Relaxed point defects in SrRh2O4 (Pmmn)

Each is one defect in a periodic cell, named by the atoms that it adds and removes. Nearby atoms may have rearranged, and its site needn't be the most stable one. Unless it was free, the lattice is the bulk crystal's, which may come from another functional.

One Sr vacancy (O64Rh32Sr15, charge -2), relaxed in r2SCAN:
111
Lattice="12.3529 0 0 6.1765 0 10.714 6.1765 -11.3265 0" pbc="T T T"
Rh 3.088 -5.659 0.001
Rh 6.19 -5.665 0.004
Rh 9.254 -5.665 0.004
Rh 12.355 -5.659 0.001
Rh 3.088 -0.006 0.002
Rh 6.19 -0.001 0.003
Rh 9.254 -0.001 0.003
Rh 12.356 -0.006 0.002
Sr 7.722 -8.48 0.778
Sr 13.898 -8.512 0.779
O 7.722 -4.705 0.896
O 13.898 -4.671 0.925
O 4.633 -4.636 0.891
O 10.811 -4.634 0.891
O 1.546 -0.995 0.924
O 4.633 -1.03 0.89
O 7.722 -0.961 0.895
O 10.811 -1.031 0.891
O 12.326 -10.252 1.778
O 15.471 -10.252 1.777
O 9.271 -10.248 1.779
O 18.526 -10.248 1.779
O 6.149 -6.741 1.778
O 9.295 -6.74 1.778
O 12.35 -6.742 1.779
O 15.447 -6.742 1.779
Sr 13.897 -2.833 2.546
Rh 7.722 -11.266 2.69
Rh 13.899 -11.314 2.67
Rh 7.721 -5.679 2.67
Rh 13.899 -5.726 2.692
Rh 4.639 -5.62 2.673
Rh 10.804 -5.619 2.672
Rh 4.639 -0.046 2.672
Rh 10.805 -0.046 2.671
Sr 10.811 -8.496 2.849
Sr 16.986 -8.496 2.849
O 6.195 -4.677 3.577
O 9.249 -4.677 3.577
O 12.364 -4.598 3.57
O 15.432 -4.597 3.569
O 3.079 -1.068 3.57
O 12.365 -1.067 3.57
O 6.194 -0.988 3.576
O 9.25 -0.987 3.577
O 10.8 -10.321 4.45
O 16.997 -10.321 4.45
O 13.899 -10.254 4.461
O 20.075 -10.274 4.475
O 7.722 -6.739 4.462
O 10.821 -6.671 4.45
O 13.898 -6.718 4.476
O 16.975 -6.671 4.451
Sr 4.841 -2.833 4.469
Sr 10.603 -2.833 4.469
Rh 12.355 -11.302 5.347
Rh 15.442 -11.302 5.348
Rh 9.265 -5.69 5.348
Rh 18.531 -5.69 5.347
Rh 12.35 -5.663 5.354
Rh 15.446 -5.662 5.353
Rh 3.094 -0.002 5.353
Rh 12.35 -0.002 5.354
Sr 13.898 -8.502 6.124
Sr 20.074 -8.491 6.124
O 10.8 -4.611 6.216
O 16.995 -4.612 6.216
O 4.644 -1.054 6.215
O 10.801 -1.055 6.216
O 7.722 -4.7 6.263
O 13.898 -4.685 6.263
O 7.722 -0.967 6.262
O 13.898 -0.98 6.262
O 18.502 -10.258 7.145
O 21.648 -10.258 7.144
O 12.325 -6.735 7.145
O 15.472 -6.733 7.144
O 12.336 -10.251 7.173
O 15.461 -10.249 7.173
O 9.284 -6.742 7.173
O 18.512 -6.741 7.173
Sr 7.721 -2.832 7.841
Sr 13.898 -2.833 7.815
Rh 20.075 -11.264 8.041
Rh 13.898 -5.729 8.04
Rh 10.806 -5.594 8.02
Rh 16.991 -5.593 8.02
Rh 10.805 -0.072 8.019
Rh 16.99 -0.073 8.019
Rh 13.899 -11.269 8.051
Rh 20.074 -5.723 8.053
Sr 10.81 -8.496 8.234
Sr 16.986 -8.496 8.234
O 9.248 -4.58 8.928
O 12.384 -4.594 8.915
O 15.412 -4.594 8.915
O 18.548 -4.579 8.928
O 6.195 -1.085 8.928
O 9.249 -1.085 8.928
O 12.383 -1.071 8.914
O 15.412 -1.072 8.914
O 16.969 -10.35 9.79
O 23.181 -10.351 9.79
O 13.898 -10.285 9.835
O 20.075 -10.269 9.818
O 13.899 -6.723 9.818
O 20.075 -6.707 9.836
O 10.792 -6.642 9.791
O 17.004 -6.642 9.791
Sr 10.881 -2.833 10.01
Sr 16.916 -2.832 10.009

One Sr vacancy (O64Rh32Sr15, charge -1, atomic moments summing to 1 μB), relaxed in r2SCAN:
111
Lattice="12.3529 0 0 6.1765 0 10.714 6.1765 -11.3265 0" pbc="T T T"
Rh 3.087 -5.661 0.001
Rh 6.183 -5.658 0.003
Rh 9.26 -5.658 0.003
Rh 12.357 -5.661 0.001
Rh 0.004 -0.004 0
Rh 3.087 -0.004 0
Rh 6.183 -0.007 0.003
Rh 9.262 -0.007 0.003
Sr 7.722 -8.491 0.778
Sr 13.898 -8.5 0.778
O 7.721 -4.745 0.906
O 13.898 -4.674 0.92
O 4.633 -4.633 0.889
O 10.81 -4.633 0.889
O 1.545 -0.991 0.92
O 4.634 -1.032 0.888
O 10.81 -1.032 0.889
O 7.722 -0.92 0.906
O 9.276 -10.254 1.78
O 12.333 -10.263 1.782
O 15.465 -10.263 1.781
O 18.521 -10.254 1.78
O 6.156 -6.729 1.782
O 9.288 -6.729 1.782
O 12.345 -6.739 1.78
O 15.452 -6.738 1.781
Sr 13.898 -2.833 2.539
Rh 7.722 -11.267 2.691
Rh 13.899 -11.323 2.682
Rh 7.721 -5.669 2.682
Rh 13.898 -5.725 2.691
Rh 4.638 -5.614 2.672
Rh 10.806 -5.614 2.672
Rh 4.638 -0.051 2.671
Rh 10.806 -0.051 2.671
Sr 10.81 -8.496 2.854
Sr 16.987 -8.496 2.854
O 6.194 -4.674 3.575
O 9.249 -4.674 3.575
O 12.365 -4.599 3.569
O 15.431 -4.599 3.569
O 3.079 -1.066 3.569
O 12.365 -1.066 3.569
O 6.195 -0.991 3.575
O 9.25 -0.992 3.575
O 10.8 -10.33 4.446
O 16.997 -10.329 4.446
O 10.82 -6.663 4.446
O 16.976 -6.662 4.446
O 13.899 -10.263 4.451
O 20.075 -10.278 4.476
O 7.722 -6.729 4.451
O 13.898 -6.713 4.476
Sr 4.83 -2.833 4.477
Sr 10.614 -2.833 4.477
Rh 12.354 -11.303 5.347
Rh 15.444 -11.302 5.347
Rh 9.267 -5.689 5.347
Rh 18.53 -5.689 5.347
Rh 12.35 -5.661 5.354
Rh 15.446 -5.661 5.355
Rh 3.093 -0.004 5.354
Rh 12.351 -0.004 5.354
Sr 13.898 -8.498 6.122
Sr 20.075 -8.493 6.122
O 10.796 -4.614 6.218
O 17 -4.614 6.218
O 4.648 -1.051 6.218
O 10.797 -1.051 6.218
O 7.722 -4.707 6.26
O 13.897 -4.688 6.266
O 7.722 -0.958 6.259
O 13.898 -0.977 6.265
O 18.504 -10.261 7.146
O 21.645 -10.262 7.146
O 12.328 -6.731 7.146
O 15.469 -6.731 7.146
O 12.333 -10.252 7.168
O 15.464 -10.252 7.168
O 9.288 -6.74 7.168
O 18.508 -6.74 7.168
Sr 7.721 -2.833 7.833
Sr 13.898 -2.833 7.812
Rh 13.898 -11.266 8.05
Rh 20.074 -11.265 8.042
Rh 13.898 -5.727 8.042
Rh 20.075 -5.726 8.05
Rh 10.807 -5.594 8.019
Rh 16.989 -5.594 8.018
Rh 10.808 -0.072 8.019
Rh 16.99 -0.072 8.018
Sr 10.81 -8.496 8.231
Sr 16.986 -8.496 8.231
O 9.246 -4.587 8.926
O 12.383 -4.594 8.919
O 15.413 -4.593 8.919
O 18.55 -4.587 8.926
O 6.197 -1.079 8.925
O 9.247 -1.079 8.926
O 12.383 -1.072 8.919
O 15.413 -1.072 8.919
O 16.98 -10.356 9.795
O 23.17 -10.356 9.795
O 13.899 -10.284 9.835
O 20.075 -10.28 9.828
O 13.898 -6.712 9.828
O 20.075 -6.708 9.835
O 10.803 -6.635 9.795
O 16.993 -6.635 9.795
Sr 10.856 -2.833 9.993
Sr 16.941 -2.833 9.993

One Rh vacancy (O64Rh31Sr16, charge -3), relaxed in r2SCAN:
111
Lattice="12.3529 0 0 6.1765 0 10.714 6.1765 -11.3265 0" pbc="T T T"
Rh 6.177 -5.68 0.025
Rh 9.265 -5.68 0.025
Rh 12.361 -5.629 0.032
Rh 15.435 -5.629 0.032
O 1.546 -1.126 0.594
Sr 13.898 -8.497 0.776
Sr 7.721 -8.706 0.924
O 7.721 -4.696 0.929
O 4.644 -4.601 0.905
O 10.798 -4.601 0.905
O 13.898 -4.62 0.949
O 4.644 -1.054 0.857
O 10.8 -1.054 0.857
O 7.721 -1.004 0.9
O 9.468 -10.199 1.646
O 18.329 -10.2 1.647
O 12.356 -10.238 1.752
O 15.441 -10.237 1.753
O 6.155 -6.733 1.809
O 9.288 -6.733 1.809
O 12.342 -6.695 1.809
O 15.454 -6.696 1.809
Sr 7.721 -2.827 2.492
Sr 13.899 -2.407 2.504
Rh 4.623 -0.068 2.642
Rh 10.82 -0.069 2.643
Rh 13.899 -11.267 2.668
Rh 7.722 -5.738 2.704
Rh 13.898 -5.652 2.71
Rh 4.63 -5.598 2.692
Rh 10.812 -5.599 2.692
Sr 10.796 -8.532 2.834
Sr 17.002 -8.532 2.833
O 6.213 -4.611 3.587
O 9.23 -4.611 3.587
O 12.367 -4.589 3.603
O 15.429 -4.589 3.604
O 3.243 -1.174 3.632
O 12.201 -1.174 3.633
O 6.224 -1.088 3.569
O 9.219 -1.089 3.569
O 10.813 -10.353 4.425
O 16.984 -10.353 4.424
O 13.898 -10.256 4.443
O 20.074 -10.271 4.54
O 7.722 -6.715 4.494
O 10.81 -6.653 4.46
O 13.898 -6.701 4.481
O 16.987 -6.653 4.46
Sr 4.679 -2.834 4.603
Sr 10.764 -2.834 4.603
Rh 3.079 -0.017 5.307
Rh 6.177 0.001 5.336
Rh 9.266 0.001 5.334
Rh 12.364 -0.017 5.306
Rh 9.266 -5.674 5.377
Rh 12.353 -5.668 5.375
Rh 15.443 -5.668 5.374
Rh 18.53 -5.675 5.377
Sr 13.898 -8.507 6.114
Sr 20.074 -8.547 6.117
O 4.667 -1.064 6.233
O 10.776 -1.064 6.232
O 7.722 -0.987 6.242
O 7.721 -4.688 6.286
O 13.898 -4.703 6.303
O 10.811 -4.632 6.267
O 16.985 -4.632 6.267
O 13.898 -1.001 6.253
O 12.323 -10.237 7.128
O 15.472 -10.238 7.127
O 18.518 -10.246 7.143
O 21.631 -10.245 7.143
O 9.29 -6.732 7.171
O 12.331 -6.749 7.176
O 15.465 -6.749 7.175
O 18.506 -6.732 7.172
Sr 13.898 -2.83 7.841
Sr 7.722 -2.813 7.852
Rh 13.898 -11.263 8.014
Rh 20.075 -11.269 8.023
Rh 10.816 -0.06 7.997
Rh 16.979 -0.06 7.998
Rh 13.898 -5.748 8.085
Rh 20.074 -5.724 8.064
Rh 10.809 -5.609 8.05
Rh 16.986 -5.609 8.05
Sr 10.808 -8.507 8.248
Sr 16.987 -8.507 8.248
O 9.241 -4.59 8.932
O 12.379 -4.603 8.948
O 15.416 -4.603 8.948
O 18.555 -4.59 8.932
O 6.196 -1.085 8.851
O 9.246 -1.085 8.852
O 12.372 -1.09 8.903
O 15.424 -1.09 8.903
O 13.899 -10.279 9.789
O 17.023 -10.336 9.779
O 20.075 -10.267 9.811
O 23.126 -10.336 9.78
O 10.792 -6.643 9.831
O 17.004 -6.644 9.831
O 13.898 -6.744 9.884
O 20.075 -6.684 9.863
Sr 10.767 -2.811 9.953
Sr 17.029 -2.811 9.952
Rh 6.179 -0.007 10.679
Rh 9.265 -0.007 10.679
Rh 12.358 -0.003 10.695
Rh 15.438 -0.003 10.696

One Rh vacancy (O64Rh31Sr16, charge -2, atomic moments summing to 0.9 μB), relaxed in r2SCAN:
111
Lattice="12.3529 0 0 6.1765 0 10.714 6.1765 -11.3265 0" pbc="T T T"
Rh 6.178 -5.681 0.026
Rh 9.265 -5.681 0.027
Rh 12.363 -5.626 0.032
Rh 15.433 -5.625 0.033
O 1.546 -1.06 0.634
Sr 13.898 -8.493 0.772
Sr 7.722 -8.659 0.912
O 7.721 -4.699 0.93
O 4.645 -4.601 0.906
O 10.798 -4.601 0.906
O 13.898 -4.61 0.949
O 4.635 -1.058 0.856
O 10.808 -1.058 0.855
O 7.721 -0.998 0.894
O 9.463 -10.204 1.639
O 18.334 -10.204 1.64
O 12.349 -10.247 1.747
O 15.447 -10.248 1.748
O 6.152 -6.734 1.811
O 9.291 -6.734 1.811
O 12.344 -6.691 1.809
O 15.453 -6.691 1.809
Sr 7.721 -2.831 2.486
Sr 13.899 -2.461 2.528
Rh 4.626 -0.07 2.642
Rh 10.818 -0.07 2.641
Rh 13.897 -11.267 2.666
Rh 7.722 -5.741 2.705
Rh 13.898 -5.65 2.709
Rh 4.63 -5.596 2.693
Rh 10.812 -5.596 2.693
Sr 10.809 -8.521 2.83
Sr 16.988 -8.521 2.83
O 6.216 -4.615 3.588
O 9.227 -4.614 3.588
O 12.368 -4.585 3.605
O 15.428 -4.585 3.604
O 3.238 -1.173 3.64
O 12.205 -1.173 3.641
O 6.221 -1.083 3.566
O 9.222 -1.082 3.565
O 10.806 -10.352 4.418
O 16.99 -10.352 4.418
O 13.898 -10.261 4.444
O 7.722 -6.719 4.495
O 10.81 -6.653 4.46
O 13.898 -6.698 4.478
O 16.986 -6.653 4.46
O 20.074 -10.297 4.571
Sr 10.755 -2.85 4.6
Sr 4.688 -2.85 4.602
Rh 12.352 -11.322 5.33
Rh 15.445 -11.322 5.33
Rh 3.075 -0.017 5.298
Rh 12.369 -0.018 5.297
Rh 9.267 -5.676 5.377
Rh 12.352 -5.669 5.375
Rh 15.444 -5.668 5.375
Rh 18.529 -5.676 5.377
Sr 13.898 -8.498 6.11
Sr 20.074 -8.512 6.142
O 4.65 -1.049 6.216
O 7.722 -0.975 6.245
O 10.795 -1.049 6.215
O 13.898 -1.006 6.243
O 7.721 -4.691 6.286
O 13.898 -4.707 6.302
O 10.81 -4.632 6.269
O 16.986 -4.633 6.269
O 18.517 -10.254 7.127
O 21.631 -10.253 7.129
O 12.323 -10.244 7.127
O 15.472 -10.244 7.127
O 9.29 -6.734 7.175
O 12.329 -6.75 7.175
O 15.467 -6.75 7.175
O 18.507 -6.734 7.176
Sr 7.721 -2.817 7.845
Sr 13.898 -2.841 7.837
Rh 13.898 -11.258 8.02
Rh 20.074 -11.273 8.015
Rh 10.816 -0.064 7.994
Rh 16.98 -0.063 7.994
Rh 13.898 -5.752 8.083
Rh 20.075 -5.722 8.068
Rh 10.809 -5.609 8.051
Rh 16.987 -5.61 8.051
Sr 10.815 -8.503 8.252
Sr 16.98 -8.504 8.252
O 9.241 -4.586 8.932
O 12.381 -4.607 8.947
O 15.415 -4.608 8.948
O 18.555 -4.586 8.932
O 6.197 -1.076 8.867
O 9.246 -1.075 8.868
O 12.373 -1.087 8.896
O 15.422 -1.087 8.896
O 17.003 -10.356 9.781
O 23.145 -10.354 9.781
O 13.898 -10.269 9.8
O 20.074 -10.278 9.806
O 10.79 -6.642 9.834
O 17.006 -6.642 9.834
O 13.898 -6.746 9.882
O 20.075 -6.681 9.865
Sr 10.789 -2.83 9.948
Sr 17.007 -2.83 9.947
Rh 6.186 -0.005 10.693
Rh 9.257 -0.005 10.694
Rh 12.355 -0.009 10.691
Rh 15.441 -0.009 10.691

One interstitial O atom (O65Rh32Sr16, charge -2), relaxed in r2SCAN:
113
Lattice="12.3529 0 0 6.1765 0 10.714 6.1765 -11.3265 0" pbc="T T T"
Sr 7.718 -8.502 0.771
Sr 13.895 -8.501 0.771
O 10.807 -4.888 0.824
O 10.806 -0.788 0.83
O 7.752 -4.752 0.896
O 13.862 -4.751 0.897
O 4.63 -4.608 0.882
O 4.629 -1.069 0.887
O 1.509 -0.925 0.901
O 7.749 -0.925 0.901
O 9.301 -10.274 1.774
O 12.311 -10.273 1.774
O 15.446 -10.174 1.814
O 18.519 -10.174 1.814
O 9.271 -6.829 1.809
O 12.343 -6.829 1.809
O 6.135 -6.73 1.77
O 15.479 -6.73 1.769
O 10.805 -2.839 2.152
Sr 8.342 -2.839 2.281
Sr 13.27 -2.839 2.282
Rh 16.982 -11.298 2.688
Rh 7.725 -11.245 2.701
Rh 13.886 -11.244 2.701
Rh 7.712 -5.76 2.695
Rh 13.903 -5.76 2.696
Rh 10.807 -5.706 2.683
Rh 4.63 -5.586 2.667
Rh 4.63 -0.091 2.671
Sr 10.807 -8.551 2.875
Sr 16.983 -8.454 2.876
O 9.243 -4.741 3.615
O 12.371 -4.741 3.615
O 6.218 -4.617 3.561
O 15.395 -4.616 3.562
O 3.042 -1.059 3.566
O 6.217 -1.06 3.566
O 9.241 -0.938 3.62
O 12.37 -0.938 3.62
O 16.984 -6.628 4.449
O 10.806 -10.374 4.453
O 13.862 -10.252 4.486
O 16.982 -10.272 4.488
O 20.103 -10.252 4.487
O 7.687 -6.752 4.482
O 13.928 -6.753 4.482
O 10.808 -6.732 4.482
Sr 4.63 -2.838 4.452
Sr 10.807 -2.838 4.53
Rh 15.434 -11.274 5.379
Rh 18.53 -11.274 5.379
Rh 6.173 -5.657 5.355
Rh 9.26 -5.731 5.374
Rh 12.355 -5.731 5.374
Rh 15.441 -5.657 5.355
Rh 6.172 -0.019 5.36
Rh 15.44 -0.02 5.36
Sr 13.895 -8.502 6.154
Sr 20.072 -8.501 6.153
O 10.808 -4.675 6.217
O 16.983 -4.592 6.239
O 4.63 -1.086 6.244
O 10.806 -1.004 6.223
O 7.73 -4.698 6.271
O 13.884 -4.698 6.272
O 7.728 -0.98 6.276
O 13.883 -0.98 6.276
O 15.463 -6.743 7.147
O 18.505 -6.743 7.147
O 12.327 -10.261 7.152
O 15.462 -10.252 7.192
O 18.504 -10.251 7.192
O 21.638 -10.261 7.153
O 9.288 -6.754 7.187
O 12.327 -6.754 7.187
Sr 7.617 -2.839 7.844
Sr 13.995 -2.84 7.844
Rh 10.807 -5.601 8.027
Rh 16.984 -5.619 8.028
Rh 10.807 -0.077 8.033
Rh 16.983 -0.059 8.033
Rh 13.897 -11.267 8.055
Rh 20.068 -11.266 8.056
Rh 13.893 -5.739 8.051
Rh 20.075 -5.738 8.05
Sr 10.808 -8.48 8.203
Sr 16.983 -8.526 8.201
O 9.23 -4.584 8.913
O 12.384 -4.585 8.913
O 9.23 -1.093 8.918
O 12.383 -1.093 8.918
O 15.424 -4.646 8.962
O 18.543 -4.646 8.962
O 6.188 -1.034 8.968
O 15.424 -1.033 8.968
O 16.983 -10.372 9.806
O 23.159 -10.256 9.768
O 13.964 -10.24 9.802
O 20.001 -10.24 9.803
O 13.826 -6.764 9.8
O 20.142 -6.764 9.798
O 16.984 -6.748 9.763
O 10.807 -6.63 9.801
Sr 10.807 -2.838 9.954
Sr 16.982 -2.836 10.336
Rh 12.36 -11.205 10.703
Rh 21.604 -11.206 10.704
Rh 15.43 -5.798 10.698
Rh 18.538 -5.798 10.698
Rh 9.268 -5.667 10.706
Rh 12.346 -5.667 10.707
Rh 9.267 -0.009 10.711
Rh 12.344 -0.009 10.711

One interstitial O atom (O65Rh32Sr16, charge -1, atomic moments summing to 0.9 μB), loosely relaxed in r2SCAN:
113
Lattice="12.3529 0 0 6.1765 0 10.714 6.1765 -11.3265 0" pbc="T T T"
Sr 7.717 -8.502 0.766
Sr 13.894 -8.502 0.766
O 10.808 -4.838 0.843
O 10.805 -0.84 0.843
O 7.747 -4.736 0.906
O 13.867 -4.735 0.907
O 4.631 -4.605 0.881
O 4.629 -1.071 0.88
O 1.513 -0.942 0.906
O 7.745 -0.942 0.906
O 9.3 -10.277 1.781
O 12.311 -10.277 1.781
O 15.452 -10.19 1.808
O 18.512 -10.191 1.808
O 9.277 -6.813 1.808
O 12.338 -6.813 1.809
O 6.137 -6.726 1.781
O 15.478 -6.726 1.781
O 10.806 -2.839 2.038
Sr 7.997 -2.839 2.427
Sr 13.614 -2.838 2.427
Rh 16.982 -11.319 2.684
Rh 7.719 -11.243 2.694
Rh 13.892 -11.243 2.694
Rh 7.718 -5.761 2.696
Rh 13.898 -5.761 2.696
Rh 10.807 -5.685 2.684
Rh 4.631 -5.579 2.666
Rh 4.629 -0.098 2.665
Sr 10.806 -8.543 2.886
Sr 16.983 -8.46 2.886
O 9.245 -4.698 3.599
O 12.37 -4.699 3.599
O 6.228 -4.591 3.552
O 15.388 -4.59 3.552
O 3.033 -1.087 3.552
O 6.225 -1.086 3.551
O 9.242 -0.978 3.599
O 12.368 -0.978 3.599
O 10.806 -10.388 4.447
O 16.985 -6.615 4.447
O 13.869 -10.267 4.486
O 16.982 -10.296 4.478
O 20.096 -10.267 4.486
O 7.695 -6.738 4.486
O 10.808 -6.707 4.479
O 13.921 -6.738 4.486
Sr 4.63 -2.839 4.512
Sr 10.806 -2.839 4.541
Rh 15.436 -11.294 5.369
Rh 18.529 -11.295 5.37
Rh 9.26 -5.71 5.369
Rh 12.355 -5.709 5.37
Rh 6.177 -5.649 5.356
Rh 15.439 -5.649 5.355
Rh 6.174 -0.029 5.356
Rh 15.439 -0.029 5.355
Sr 13.894 -8.502 6.146
Sr 20.072 -8.502 6.146
O 10.808 -4.651 6.225
O 16.984 -4.592 6.246
O 4.629 -1.087 6.245
O 10.806 -1.027 6.225
O 7.732 -4.688 6.271
O 13.884 -4.689 6.271
O 7.73 -0.989 6.27
O 13.883 -0.989 6.27
O 12.325 -10.271 7.14
O 21.64 -10.271 7.14
O 15.465 -6.733 7.14
O 18.503 -6.733 7.14
O 15.46 -10.26 7.174
O 18.505 -10.26 7.174
O 9.285 -6.743 7.174
O 12.33 -6.744 7.174
Sr 7.645 -2.839 7.851
Sr 13.968 -2.839 7.852
Rh 13.895 -11.27 8.05
Rh 10.808 -5.599 8.029
Rh 16.984 -5.613 8.032
Rh 10.806 -0.078 8.028
Rh 16.983 -0.065 8.031
Rh 20.07 -11.27 8.05
Rh 13.895 -5.735 8.05
Rh 20.073 -5.734 8.05
Sr 10.807 -8.486 8.208
Sr 16.983 -8.518 8.207
O 9.232 -4.591 8.918
O 12.382 -4.591 8.918
O 9.231 -1.085 8.917
O 12.381 -1.086 8.917
O 15.426 -4.63 8.963
O 18.541 -4.63 8.963
O 6.187 -1.048 8.963
O 15.425 -1.048 8.963
O 16.982 -10.37 9.801
O 13.943 -10.256 9.809
O 20.022 -10.257 9.809
O 23.158 -10.28 9.775
O 13.846 -6.747 9.81
O 16.984 -6.726 9.775
O 20.122 -6.747 9.809
O 10.807 -6.634 9.802
Sr 10.807 -2.838 9.935
Sr 16.983 -2.839 10.231
Rh 12.356 -11.238 10.708
Rh 21.607 -11.237 10.708
Rh 15.433 -5.767 10.708
Rh 18.535 -5.767 10.708
Rh 9.268 -5.664 10.711
Rh 12.347 -5.665 10.71
Rh 9.265 -0.012 10.71
Rh 12.346 -0.011 10.71

One interstitial Sr atom (O64Rh32Sr17, charge +2), relaxed in r2SCAN:
113
Lattice="12.3529 0 0 6.1765 0 10.714 6.1765 -11.3265 0" pbc="T T T"
Rh 15.424 -5.675 -0.001
Rh 6.166 -5.609 0.007
Rh 9.252 -5.61 0.007
Rh 6.166 -0.075 0.004
Rh 9.25 -0.075 0.005
Sr 7.709 -8.472 0.801
Sr 13.886 -8.54 0.801
O 13.887 -4.704 0.904
O 4.587 -4.533 0.864
O 7.71 -4.53 0.923
O 10.831 -4.535 0.864
O 7.708 -1.155 0.92
O 4.586 -1.149 0.861
O 10.83 -1.149 0.862
O 1.531 -0.981 0.902
O 12.34 -10.372 1.804
O 15.43 -10.371 1.805
O 9.282 -10.28 1.782
O 18.487 -10.28 1.783
O 12.313 -6.73 1.785
O 15.461 -6.73 1.785
O 6.165 -6.639 1.807
O 9.255 -6.639 1.807
Sr 6.112 -2.844 1.828
Sr 9.306 -2.84 1.83
Sr 13.885 -2.842 2.464
Rh 7.708 -11.275 2.688
Rh 13.888 -5.735 2.69
Rh 4.605 -5.586 2.683
Rh 7.71 -5.61 2.716
Rh 10.815 -5.587 2.683
Rh 4.603 -0.098 2.68
Rh 7.708 -0.074 2.713
Rh 10.813 -0.098 2.679
Sr 10.798 -8.505 2.857
Sr 16.975 -8.505 2.857
O 6.136 -4.56 3.62
O 9.285 -4.559 3.619
O 12.384 -4.607 3.586
O 15.389 -4.605 3.586
O 3.034 -1.077 3.583
O 6.133 -1.125 3.616
O 9.283 -1.125 3.618
O 12.382 -1.077 3.583
O 10.789 -10.365 4.424
O 16.98 -10.366 4.424
O 13.885 -10.328 4.433
O 7.712 -6.681 4.436
O 10.807 -6.646 4.426
O 16.969 -6.645 4.426
O 20.06 -10.29 4.471
O 13.888 -6.719 4.473
Sr 4.528 -2.841 4.766
Sr 10.896 -2.843 4.768
Rh 12.334 -11.325 5.36
Rh 18.524 -11.323 5.365
Rh 21.599 -11.323 5.364
Rh 9.263 -5.685 5.363
Rh 12.349 -5.688 5.367
Rh 15.426 -5.687 5.367
Rh 18.513 -5.685 5.364
Rh 9.259 0.001 5.361
Sr 13.886 -8.52 6.105
Sr 20.062 -8.491 6.106
O 7.711 -4.742 6.28
O 10.8 -4.662 6.277
O 13.887 -4.71 6.279
O 16.975 -4.662 6.276
O 4.619 -1.02 6.273
O 10.796 -1.021 6.274
O 13.885 -0.974 6.277
O 7.708 -0.943 6.278
O 12.305 -10.237 7.142
O 15.463 -10.238 7.143
O 9.29 -6.772 7.145
O 18.484 -6.773 7.146
O 18.503 -10.263 7.162
O 21.619 -10.263 7.161
O 12.329 -6.747 7.165
O 15.444 -6.746 7.164
Sr 7.708 -2.841 7.746
Sr 13.887 -2.842 7.85
Rh 13.884 -11.23 8.041
Rh 20.063 -5.781 8.043
Rh 10.802 -5.638 8.038
Rh 16.972 -5.638 8.038
Rh 10.799 -0.044 8.035
Rh 16.97 -0.045 8.035
Rh 20.061 -11.277 8.053
Rh 13.887 -5.732 8.057
Sr 10.798 -8.506 8.264
Sr 16.973 -8.505 8.264
O 9.203 -4.639 8.896
O 12.355 -4.588 8.91
O 15.418 -4.589 8.909
O 18.57 -4.639 8.897
O 12.353 -1.095 8.906
O 15.416 -1.094 8.907
O 6.214 -1.045 8.894
O 9.201 -1.044 8.894
Sr 10.662 -2.84 9.683
Sr 17.106 -2.842 9.688
O 17.006 -10.374 9.839
O 23.115 -10.375 9.839
O 10.832 -6.637 9.841
O 16.942 -6.636 9.841
O 20.061 -10.352 9.878
O 13.884 -10.265 9.858
O 13.886 -6.657 9.881
O 20.064 -6.744 9.86
Rh 18.527 -5.675 10.712
Rh 9.243 -0.009 10.71
Rh 18.525 -0.009 10.711
